Relaxed surfaces of Y4Ga2O9 (P21/c)

Miller indices refer to the conventional cell with roughly a = 7.5 Å, b = 10.7 Å, c = 11.4 Å, beta = 108.2°. A slab's termination, or an adsorbate's site, needn't be the most stable one. Unless it was free, the lattice is the bulk crystal's, which may come from another functional.

A (013) slab (32 Ga, 144 O and 64 Y atoms), relaxed in r2SCAN with the first 91 atoms held:
240
Lattice="7.3795 0 0 3.5053 33.5367 0 0 0 28.6549" pbc="T T F"
O 3.284 3.83 12.106
Y 4.721 11.251 12.074
O 6.426 3.753 12.313
Y 2.973 8.056 12.289
O 2.837 26.294 12.475
O 4.901 0.979 12.592
Y 6.61 8.05 12.56
O 3.108 15.093 12.551
O 6.654 17.849 12.627
Ga 4.52 27.054 12.594
Y 10.241 30.275 12.602
O 1.071 0.943 12.655
Y 4.78 16.616 12.733
O 2.823 17.839 12.698
Ga 2.718 19.653 12.724
O 4.971 31.671 12.712
O 6.678 12.2 12.845
O 6.282 15.01 12.788
Ga 8.536 27.028 12.775
O 8.43 28.841 12.802
Y 6.474 30.064 12.767
Y 1.139 5.094 12.94
O 2.847 12.165 12.908
Y 8.392 16.406 12.898
Ga 6.733 19.627 12.906
O 4.6 28.831 12.873
O 8.145 31.588 12.949
O 8.417 20.386 13.025
Y 4.776 5.088 13.21
O 1.322 9.391 13.187
Y 3.027 1.893 13.426
O 4.464 9.314 13.393
Y 6.639 1.96 13.685
O 6.711 6.13 13.83
Ga 2.768 13.745 13.767
O 4.677 22.892 13.8
Y 2.891 24.398 13.8
O 2.924 6.289 13.856
Ga 6.783 13.656 13.926
O 8.464 23.035 13.876
O 5.037 25.909 13.906
Y 6.528 24.239 14.018
O 8.463 14.421 14.134
O 8.179 25.844 14.117
O 1.356 3.214 14.208
O 4.53 3.136 14.447
O 3.219 20.035 14.451
O 6.393 19.957 14.69
O 6.665 8.75 14.764
O 10.454 30.863 14.782
Y 4.725 32.469 14.88
O 6.664 0.136 15.022
Ga 8.344 9.515 14.972
O 4.824 16.882 15.042
O 6.217 30.799 14.992
O 3.071 0.279 15.098
Ga 4.981 9.426 15.131
O 8.417 17.041 15.068
Y 8.362 32.309 15.099
Y 8.489 21.211 15.213
O 3.284 13.857 15.505
Y 4.721 21.278 15.472
O 6.426 13.78 15.711
Y 2.973 18.083 15.688
O 6.711 2.785 15.873
O 3.108 25.12 15.949
Ga 1.015 3.544 15.993
Y 6.736 6.765 16
O 4.901 11.006 15.99
Y 6.61 18.077 15.958
O 6.654 27.877 16.025
O 1.466 8.161 16.11
O 8.45 10.971 16.053
Y 4.78 26.644 16.131
O 10.203 27.867 16.097
Ga 10.097 29.68 16.123
Ga 5.031 3.518 16.174
O 4.925 5.332 16.2
Y 2.968 6.555 16.165
O 6.678 22.228 16.243
O 6.282 25.037 16.186
O 1.095 5.322 16.272
O 4.64 8.078 16.347
Y 8.518 15.121 16.338
O 2.847 22.192 16.306
Y 8.392 26.433 16.296
Ga 6.733 29.654 16.304
O 8.417 30.414 16.423
Y 4.776 15.115 16.609
O 8.702 19.418 16.586
O 4.464 19.341 16.792
O 2.979 0.031 7.697
O 2.769 22.221 7.727
O 10.121 33.489 7.969
O 3.126 10.873 8.061
O 6.273 10.882 8.215
Y 4.711 12.418 8.312
O 2.803 13.593 8.314
O 4.61 30.491 8.33
Y 8.396 12.301 8.433
Ga 4.296 22.968 8.371
O 8.372 30.498 8.415
Y 1.142 0.987 8.527
O 6.614 13.642 8.451
Ga 8.697 22.976 8.532
Y 4.75 0.989 8.657
O 6.585 17.52 8.794
O 6.535 27.519 8.783
Y 6.482 31.568 8.796
O 2.824 16.604 8.898
O 8.425 24.628 8.935
Y 10.199 31.541 9.037
O 4.577 24.527 9.074
O 10.15 27.467 9.056
O 6.686 7.832 9.164
Ga 4.677 17.11 9.202
O 5.008 21.578 9.219
O 3.096 5.25 9.286
Ga 2.747 9.674 9.336
Y 2.854 20.247 9.327
O 2.921 2.214 9.394
O 2.835 7.864 9.448
Ga 6.732 9.626 9.419
Ga 8.413 17.14 9.361
O 4.478 18.912 9.41
O 6.656 2.139 9.516
O 6.365 5.163 9.474
Y 4.784 6.61 9.51
O 8.124 21.581 9.482
Y 4.697 28.662 9.484
Y 1.038 6.354 9.599
Y 6.505 19.771 9.553
Y 8.289 28.688 9.609
O 8.423 10.363 9.669
O 8.587 18.949 9.729
Y 6.526 25.691 9.797
O 4.904 32.901 9.867
O 7.908 32.905 10.016
Y 2.865 14.586 10.246
Y 2.778 25.722 10.227
Ga 2.812 3.756 10.302
Ga 6.768 3.663 10.458
O 4.682 12.903 10.474
O 8.478 13.044 10.519
Y 6.538 14.248 10.546
O 4.883 15.884 10.528
O 10.236 29.687 10.49
O 6.465 29.848 10.536
O 8.26 15.867 10.691
O 1.101 4.361 10.778
O 4.862 26.621 10.858
O 8.084 26.588 11.022
O 3.191 10.029 11.112
O 6.363 9.88 11.259
O 3.102 20.85 11.392
O 10.159 32.267 11.361
Y 4.765 22.481 11.531
O 6.171 20.698 11.563
O 2.801 23.618 11.553
Ga 4.446 33.01 11.593
O 4.837 6.864 11.713
O 1.029 6.993 11.69
Y 8.366 22.324 11.734
O 6.603 23.683 11.743
Ga 8.488 32.93 11.717
Y 8.504 11.199 11.794
Y 3.021 11.957 16.76
Y 6.631 12.008 17.046
Y 6.784 0.816 17.114
Ga 2.767 23.793 17.134
O 4.648 32.996 17.22
O 6.713 16.184 17.271
O 2.908 16.318 17.251
Ga 6.793 23.702 17.294
O 8.505 33.111 17.311
Y 3.026 0.59 17.449
O 1.555 2.436 17.351
O 4.613 2.463 17.634
O 1.391 13.297 17.66
O 8.478 24.353 17.656
O 4.513 13.173 17.821
O 3.169 30.11 17.893
O 6.406 30.071 18.054
O 6.629 18.804 18.196
O 6.916 7.294 18.262
Y 1.206 9.017 18.304
O 4.797 26.939 18.348
O 6.648 10.153 18.366
O 3.077 10.29 18.421
Ga 8.391 19.313 18.365
O 8.407 27 18.444
O 2.746 7.236 18.453
Y 4.856 8.855 18.552
Ga 4.913 19.384 18.607
Y 8.47 31.081 18.631
O 3.49 23.759 18.828
Y 4.745 31.117 19.027
O 8.523 20.997 19.05
O 6.293 23.701 19.079
O 6.688 12.812 19.205
Y 1.221 3.097 19.335
Y 10.293 28.192 19.315
O 6.897 1.627 19.424
Ga 6.399 6.051 19.392
Y 2.956 16.506 19.428
Y 6.672 16.755 19.352
O 6.692 32.482 19.447
Ga 8.377 13.536 19.484
Y 6.636 28.207 19.453
Ga 3.36 6.086 19.625
Ga 4.99 13.488 19.586
O 4.91 15.312 19.575
O 8.768 18.02 19.56
O 2.802 1.679 19.701
Y 4.805 2.831 19.714
O 6.681 4.333 19.676
O 4.596 17.943 19.659
O 4.868 20.944 19.652
O 8.416 15.333 19.786
Y 2.87 22.013 19.797
Y 8.453 25.27 19.849
Y 4.789 25.417 19.783
O 3.036 4.373 19.889
O 8.484 29.359 19.889
O 10.214 32.128 19.89
Y 6.909 21.965 20.047
O 4.931 6.75 20.139
O 4.74 29.263 20.107
Ga 6.34 0.191 20.408
O 1.134 9.531 20.422
O 4.935 9.616 20.545
Y 6.73 10.912 20.48
O 2.917 26.231 20.466
Y 3.029 10.799 20.61
O 6.639 26.231 20.556
O 1.433 12.292 20.714
Ga 3.173 0.184 20.787
O 8.628 23.02 20.815
O 4.636 12.311 20.885
O 4.906 0.976 21.156

A (023) slab (32 Ga, 144 O and 64 Y atoms), relaxed in r2SCAN with the first 104 atoms held:
240
Lattice="7.3795 0 0 -0.3689 38.371 0 0 0 26.9771" pbc="T T F"
O 3.219 6.488 11.281
O 2.408 25.652 11.312
O 4.677 9.415 11.412
Ga 4.52 13.747 11.355
Y 2.658 36.405 11.412
O 6.393 6.349 11.49
O 1.084 9.532 11.523
Ga 1.157 13.674 11.523
O 6.58 31.642 11.506
O 2.79 19.092 11.554
Y 0.906 27.216 11.686
O 2.342 31.524 11.692
Y 6.27 36.401 11.68
Y 1.139 1.248 11.794
Y 2.891 10.867 11.811
Y 4.518 26.969 11.789
Ga 6.273 24.173 11.919
O 2.78 28.433 11.911
Y 2.973 4.277 11.954
Y 6.528 10.655 11.98
O 1.051 15.415 12.03
Ga 4.47 19.775 11.957
Ga 2.909 24.044 12.05
O 6.329 28.404 11.977
Y 0.851 33.164 12.027
Y 4.776 1.171 12.053
O 4.6 15.387 12.096
Ga 1.107 19.646 12.087
Y 6.61 4.2 12.213
Y 2.862 16.851 12.218
Y 4.488 32.952 12.196
Y 1.109 7.418 12.327
O 5.037 12.295 12.315
Y 6.474 16.603 12.321
O 0.799 12.177 12.501
O 4.589 24.727 12.453
Ga 6.223 30.145 12.484
O 6.295 34.287 12.484
O 0.987 37.47 12.517
Y 4.721 7.414 12.595
O 2.702 34.405 12.595
O 4.971 18.167 12.695
Ga 2.859 30.072 12.652
O 4.161 37.331 12.726
O 6.711 2.011 12.927
O 0.766 18.024 12.901
O 2.924 2.157 12.995
O 4.543 30.773 12.969
O 1.322 5.325 13.174
O 1.027 20.942 13.335
O 4.464 5.197 13.352
O 4.576 20.891 13.387
O 2.847 8.074 13.642
O 6.678 8.125 13.59
O 6.79 23.819 13.625
O 2.552 23.69 13.803
O 0.95 26.858 13.982
O 6.342 36.614 14.008
O 3.108 10.991 14.076
O 4.542 27.005 14.05
O 6.282 10.848 14.282
O 6.724 30.055 14.251
Ga 0.646 37.315 14.325
Y 6.533 21.601 14.383
O 0.803 32.982 14.382
O 6.665 4.288 14.524
O 3.075 16.839 14.476
O 2.519 29.916 14.46
O 4.59 33.1 14.493
Ga 4.662 37.242 14.493
Y 4.78 12.412 14.656
O 6.217 16.721 14.662
Y 2.765 21.597 14.65
Y 1.012 12.165 14.759
Y 4.644 24.816 14.764
Y 6.397 34.434 14.782
Ga 0.965 4.971 14.927
Ga 2.768 9.369 14.89
O 2.823 13.6 14.947
O 6.654 13.629 14.881
Y 6.478 27.845 14.924
Y 2.654 34.222 14.95
O 4.925 0.612 15
Ga 6.783 9.241 15.02
Y 4.725 18.361 14.998
Y 0.901 24.738 15.023
O 1.095 0.583 15.066
Ga 4.981 4.843 15.058
Y 6.736 2.047 15.188
Y 0.983 18.149 15.166
Y 2.735 27.767 15.183
Y 2.968 1.8 15.291
Y 4.615 30.986 15.297
O 1.163 35.862 15.286
O 1.084 9.923 15.423
Ga 2.718 15.341 15.454
O 2.79 19.483 15.454
O 4.861 22.667 15.487
O 4.305 35.744 15.471
Ga 6.733 15.268 15.622
O 6.577 19.601 15.565
Y 0.847 30.982 15.565
O 1.466 3.363 15.665
O 0.656 22.528 15.696
O 6.529 15.025 7.794
O 6.368 27.893 7.797
O 2.746 14.871 7.944
O 4.601 18.17 8.194
O 3.071 1.977 8.264
O 0.986 18.159 8.266
O 6.471 21.26 8.262
O 6.308 1.962 8.391
O 4.563 24.3 8.437
O 6.656 34.231 8.396
Y 6.522 13.087 8.468
O 2.721 21.15 8.524
O 0.873 24.272 8.456
Ga 0.52 28.5 8.514
O 3.034 8.079 8.637
O 6.35 36.968 8.612
O 0.862 30.237 8.706
O 2.002 36.85 8.682
Y 4.718 3.351 8.844
O 6.303 8.013 8.846
Y 4.658 16.141 8.753
Ga 4.946 28.462 8.771
Y 1.007 3.183 8.87
O 6.605 4.746 8.889
Y 2.753 13.057 8.907
Y 0.936 16.134 8.857
Y 6.476 19.151 8.95
Ga 0.418 35.875 8.897
Ga 2.654 0.306 8.973
O 2.83 4.726 9.001
Y 6.413 25.211 8.995
O 4.675 30.196 8.984
Ga 6.723 0.337 9.136
Y 4.617 22.114 9.125
Y 4.697 9.398 9.209
Y 2.806 19.051 9.161
Y 2.692 25.164 9.155
Ga 5.119 34.584 9.213
Y 0.999 9.22 9.293
O 2.785 10.773 9.337
O 6.587 10.797 9.317
Y 0.861 22.086 9.251
Y 6.637 31.88 9.261
O 1.253 27.144 9.35
O 1.033 1.036 9.537
Ga 2.731 6.486 9.485
O 4.818 13.628 9.537
O 4.348 26.972 9.509
Y 2.698 31.408 9.521
Ga 6.716 6.404 9.631
O 0.731 13.605 9.705
O 1.124 32.748 9.723
O 4.508 32.871 9.7
O 1.037 7.072 10.007
O 2.849 16.748 10.011
O 6.455 16.853 10.086
O 4.887 20.188 10.276
O 0.538 20.132 10.442
O 6.397 23.224 10.396
O 2.787 23.133 10.491
O 4.526 35.583 10.512
O 3.291 0.263 10.705
O 0.648 35.428 10.68
O 6.425 0.161 10.964
O 4.82 3.285 11.034
O 1.035 3.417 11.026
O 2.837 13.043 11.121
O 6.59 25.864 11.158
O 4.663 3.151 15.819
O 1.037 15.973 15.856
O 6.434 25.73 15.943
O 2.84 25.598 15.951
O 4.829 28.854 16.013
O 0.583 28.753 16.272
O 2.857 31.959 16.298
O 1.087 5.883 16.486
O 3.336 8.883 16.535
O 6.359 31.803 16.466
O 4.857 5.792 16.581
O 6.366 8.827 16.701
O 4.798 12.162 16.891
O 1.025 12.268 16.966
O 2.837 21.943 16.97
O 3.143 15.411 17.272
Ga 4.538 22.611 17.346
O 6.377 34.515 17.277
O 2.381 34.639 17.255
O 6.436 15.388 17.44
O 2.841 27.98 17.44
O 6.906 2.043 17.468
Ga 1.143 22.53 17.493
Y 0.807 35.979 17.456
O 2.621 1.871 17.627
O 1.089 18.243 17.641
Y 3.013 6.93 17.726
O 4.666 18.218 17.66
Y 2.875 19.795 17.684
Y 4.247 35.507 17.716
Y 1.182 3.852 17.822
Y 1.068 9.965 17.816
Y 6.557 19.618 17.768
Ga 4.53 28.678 17.841
Ga 5.766 32.802 17.764
Y 6.637 6.902 17.853
Y 4.841 3.805 17.982
Y 4.777 9.864 18.027
O 1.044 24.289 17.976
Ga 1.22 28.709 18.005
O 6.21 37.19 17.993
Y 2.938 12.881 18.12
Y 1.121 15.958 18.071
O 4.951 21.002 18.131
O 4.649 24.27 18.088
Y 6.535 25.664 18.133
Y 2.867 25.832 18.107
Ga 3.088 31.512 18.08
Ga 6.308 0.554 18.206
Y 6.595 12.875 18.224
O 0.84 20.936 18.34
O 1.503 30.536 18.295
O 2.643 37.15 18.271
O 4.535 30.419 18.365
Ga 3.354 0.516 18.463
O 3.001 4.744 18.521
O 6.69 4.715 18.541
O 1.154 7.866 18.453
Y 4.732 15.929 18.509
O 4.946 27.054 18.586
O 4.229 33.156 18.582
O 4.782 7.755 18.715
O 2.888 10.857 18.711
O 0.803 27.039 18.713
O 6.653 10.846 18.783
O 1.128 14.145 19.033
O 4.886 1.123 19.18
O 4.725 13.991 19.184

A (11-2) slab (24 Ga, 108 O and 48 Y atoms), relaxed in r2SCAN with the first 126 atoms held:
180
Lattice="12.9054 0 0 -6.435 14.1814 0 0 0 33.5812" pbc="T T F"
O 9.471 4.43 11.946
O 6.146 11.471 11.889
O 4.745 14.162 12.003
O 0.701 8.572 12.245
O 4.187 1.603 12.387
O -0.539 11.336 12.444
O 2.786 4.294 12.501
Y 3.836 12.157 12.546
O 1.792 13.156 12.604
Ga 8.549 3.08 12.805
O -1.425 6.131 12.79
Y 6.013 7.177 12.774
Y 1.783 2.297 12.945
Y -2.727 11.429 13.039
O -0.408 3.087 13.122
Ga -0.069 7.253 13.242
O 2.785 10.255 13.172
O 0.684 0.336 13.453
O 3.851 7.493 13.49
Ga 6.678 10.781 13.517
O 9.389 1.828 13.82
Y 9.384 6.124 13.779
Ga 4.549 0.798 13.984
Y 11.51 1.12 13.98
O 5.122 4.564 13.956
O 6.429 9.036 13.956
O -4.728 11.631 14.038
Y 0.712 10.361 14.08
O 8.208 4.162 14.268
O 0.969 6.178 14.313
O 5.093 11.299 14.322
O -2.352 13.222 14.258
Y 3.062 5.505 14.4
Y 8.085 0.02 14.586
O 2.939 1.363 14.718
O 7.064 6.484 14.727
O -0.381 8.408 14.664
O 3.743 13.528 14.673
O -3.465 8.076 14.948
Y 4 9.345 14.906
O 6.025 0.961 15.029
Y -0.363 4.405 15.006
Ga 6.598 4.727 15.002
O -1.716 10.671 15.03
O 1.758 3.696 15.166
Y -4.671 13.582 15.207
O 10.463 5.189 15.533
Ga -1.965 8.925 15.469
O 0.861 12.213 15.496
Ga 4.782 12.453 15.744
O 1.928 9.451 15.814
O 11.555 2.438 15.864
Y 7.439 8.277 15.946
Y 9.364 3.228 16.041
Ga 2.598 2.445 16.181
Y -1.301 12.53 16.212
O 6.137 13.575 16.196
O 2.921 6.551 16.382
Y 0.877 7.549 16.44
O 8.361 1.231 16.485
O 5.251 8.371 16.542
O 6.961 3.922 16.599
O 4.011 11.135 16.74
O -3.518 12.513 16.841
O 1.677 1.095 17.039
O -0.033 5.544 16.982
Y 6.051 1.917 17.142
O -1.433 8.235 17.096
O 4.007 2.915 17.199
Ga 4.329 7.021 17.4
O 7.261 10.072 17.386
Y 1.794 11.118 17.369
Y -2.436 6.238 17.54
Y -0.511 1.189 17.635
O 8.278 7.028 17.718
O 5 0.015 17.768
Ga -4.289 11.194 17.838
O 9.37 4.278 18.049
Ga 8.893 0.541 18.113
O -0.369 11.434 18.086
O 5.169 5.77 18.415
Y 5.164 10.065 18.375
O 10.393 1.391 18.633
Ga 0.329 4.739 18.579
Y 7.29 5.061 18.575
O 0.902 8.505 18.552
O 2.209 12.977 18.551
Y 2.927 0.121 18.675
O 7.308 1.059 18.917
O -0.136 2.982 18.854
O 3.989 8.103 18.863
O -3.25 10.12 18.909
Y -1.157 9.446 18.995
Y 3.865 3.961 19.181
O 5.958 3.288 19.268
O -1.281 5.305 19.313
O 2.844 10.425 19.323
O -4.6 12.349 19.259
O 5.22 12.017 19.544
Y -0.219 13.286 19.501
O 0.499 0.43 19.626
O 1.805 4.902 19.625
Y 8.323 8.346 19.601
Ga 2.379 8.668 19.598
Y 10.449 3.342 19.802
O -2.462 7.638 19.762
O 3.076 1.973 20.091
O 6.244 9.13 20.128
Ga 6.72 12.867 20.064
Ga 6.997 2.213 20.339
O -2.292 13.393 20.409
O 7.335 6.379 20.459
Y 3.219 12.219 20.542
Y 5.144 7.169 20.637
Y 0.914 2.29 20.807
O 8.352 3.335 20.791
Ga -1.621 6.387 20.776
O -1.299 10.492 20.977
Y -3.343 11.49 21.035
O 4.141 5.173 21.08
O 1.031 12.312 21.137
O 2.741 7.864 21.194
O 6.226 0.894 21.336
O 10.362 5.037 21.635
O -4.253 9.485 21.578
O 7.252 12.176 21.692
O 4.895 4.784 7.963
O 2.885 1.968 8.641
Ga 4.259 3.237 8.64
Y 0.75 2.069 9.376
O 12.649 0.085 9.622
O 5.44 2.136 9.625
O 9.265 0.483 9.749
Y 4.803 6.172 9.68
Y 7.358 1.268 10.132
O 11.491 2.484 10.132
O 3.829 4.187 10.235
Ga 10.976 0.708 10.256
O 0.696 4.132 10.349
Y 3.817 0.577 10.437
O 2.674 6.622 10.427
O -0.441 13.787 10.548
Ga 2.237 4.91 10.842
O 4.98 8.061 11.017
O 1.771 1.262 11.053
O 6.09 5.533 11.335
Y -1.299 4.171 11.43
O -3.478 12.826 11.432
Y -5.75 13.408 11.479
Y 2.894 8.35 11.724
Ga 0.264 12.726 11.751
Y 5.179 3.607 11.888
O 7.12 2.385 11.959
O -0.192 7.081 21.622
Y 1.749 5.859 21.693
Ga 0.229 10.921 21.831
Y 4.034 1.116 21.857
Y 6.242 10.24 22.103
O 3.97 10.822 22.15
O 0.838 3.933 22.246
Y 8.227 5.295 22.152
O 5.157 8.204 22.529
O 1.948 1.405 22.565
Ga 4.691 4.556 22.739
O 0.934 9.86 23.034
Y 3.111 8.89 23.144
O 4.254 2.844 23.155
O 6.231 5.334 23.233
O 3.099 5.279 23.346
Ga 8.857 8.758 23.326
O 8.342 6.982 23.449
Y -0.43 8.198 23.449
O -2.337 8.984 23.832
Y 2.125 3.294 23.901
O 1.488 7.331 23.956
O 7.184 9.382 23.959
Y 6.178 7.397 24.205
Ga 2.668 6.229 24.942
O 4.043 7.499 24.941
O 2.032 4.683 25.619

A (11-1) slab (16 Ga, 72 O and 32 Y atoms), relaxed in r2SCAN with the first 48 atoms held:
120
Lattice="11.4405 0 0 2.499 12.6611 0 0 0 27.5683" pbc="T T F"
Y 12.211 9.972 11.562
Y 10.132 3.917 11.714
O 2.554 5.798 11.706
O 7.412 8.951 11.842
O 11.883 2.5 11.921
O 5.271 5.909 12.046
O 12.479 12.149 12.143
Y 9.158 7.486 12.181
Ga 8.605 0.699 12.374
Ga 6.864 5.12 12.515
O 6.697 12.569 12.55
O 10.93 6.114 12.594
Y 8.305 10.895 12.644
Y 5.241 1.836 12.746
O 10.219 9.51 12.666
O 6.915 0.176 12.787
O 3.249 3.033 12.762
Y 5.662 8.196 13.059
Ga 5.104 11.825 13.087
O 7.387 6.658 13.417
O 1.173 0.232 13.456
O 6.304 3.726 13.536
Y 3.663 5.155 13.545
O 13.274 9.944 13.61
Y 1.335 2.46 14.023
O 10.135 3.89 14.032
O 5.664 10.333 13.958
O 3.825 7.383 14.112
O 9.052 0.958 14.152
Ga 2.393 8.452 14.482
Y 13.276 12.081 14.509
O 1.749 4.583 14.806
Y 11.198 5.78 14.822
O 9.524 7.44 14.781
Y 10.633 9.382 14.925
O 8.719 10.767 14.902
O 5.509 1.502 14.975
O 12.241 7.707 15.019
Ga 9.575 2.496 15.053
Ga 7.834 6.917 15.194
Y 7.28 0.13 15.387
O 6.459 8.128 15.425
O 11.168 1.707 15.522
O 4.556 5.116 15.647
O 11.525 11.326 15.726
O 2.444 1.818 15.862
Y 6.306 3.699 15.854
Y 6.727 10.305 16.006
O 12.001 9.586 7.447
O 10.224 6.291 7.841
O 8.827 9.697 8.256
O 7.79 0.009 8.41
Y 12.354 11.373 8.409
Y 10.683 8.455 8.604
O 6.96 3.619 8.848
Ga 10.948 5.01 8.756
Ga 9.406 11.233 9.106
O 10.439 0.795 9.195
Y 8.594 1.9 9.187
Y 8.042 5.685 9.192
O 6.259 6.927 9.249
O 5.576 10.508 9.181
O 9.668 3.883 9.296
Ga 5.349 3.277 9.463
O 3.947 4.383 9.524
Y 7.224 9.025 9.612
O 10.955 10.486 9.879
O 2.145 1.353 9.954
O 8.98 7.501 10.016
O 2.388 10.712 9.984
O 12.045 4.85 10.167
Y 4.346 6.521 10.23
Ga 4.116 10.126 10.233
Y 6.214 12.504 10.186
O 8.086 11.314 10.377
O 5.03 1.837 10.484
O 12.059 7.944 10.5
Y 2.305 3.31 10.757
Y 0.305 0.437 10.909
O 4.398 8.538 11.107
Ga 12.318 6.385 11.339
O 4.516 11.576 11.347
O 8.736 2.18 11.351
O 8.267 5.17 11.362
Ga 4.12 1.231 16.23
O 8.172 2.446 16.206
O 7.702 5.436 16.218
O 2.981 8.701 16.221
O 3.099 11.739 16.462
Y 4.693 7.179 16.659
Y 2.693 4.306 16.811
O 11.408 5.779 17.085
O 6.878 12.333 17.068
O 10.852 8.963 17.192
Y 0.652 1.095 17.339
Ga 3.381 10.151 17.336
O 4.394 2.765 17.402
Y 12.723 7.773 17.382
O 7.458 0.115 17.552
O 2.853 6.263 17.614
O 5.109 9.565 17.584
O 7.982 9.791 17.69
O 1.051 3.233 18.044
Y 11.713 11.252 17.956
Ga 11.09 4.339 18.105
O 10.18 0.689 18.319
O 6.77 3.733 18.273
Y 8.397 1.931 18.377
Y 7.844 5.716 18.381
O 6 6.821 18.373
O 13.361 9.769 18.388
Ga 9.531 9.044 18.463
O 9.478 3.997 18.72
Ga 5.491 2.606 18.813
Y 8.254 11.822 18.964
O 8.649 7.607 19.159
Y 6.584 8.904 19.159
O 10.111 10.58 19.312
O 6.215 1.325 19.727
O 6.936 10.691 20.122
